Relaxed surfaces of SiTaS (P4/nmm)

Miller indices refer to the conventional cell with roughly a = 3.4 Å, c = 8.0 Å. A slab's termination, or an adsorbate's site, needn't be the most stable one. Unless it was free, the lattice is the bulk crystal's, which may come from another functional.

A (001) slab (4 S, 4 Si and 4 Ta atoms), relaxed in r2SCAN:
12
Lattice="3.3515 0 0 0 3.3515 0 0 0 30.4243" pbc="T T F"
S 2.514 2.514 7.445
Ta 0.838 0.838 8.558
Si 2.514 0.838 10.557
Si 0.838 2.514 10.557
Ta 2.514 2.514 12.557
S 0.838 0.838 13.665
S 2.514 2.514 16.76
Ta 0.838 0.838 17.868
Si 2.514 0.838 19.867
Si 0.838 2.514 19.867
Ta 2.514 2.514 21.866
S 0.838 0.838 22.979
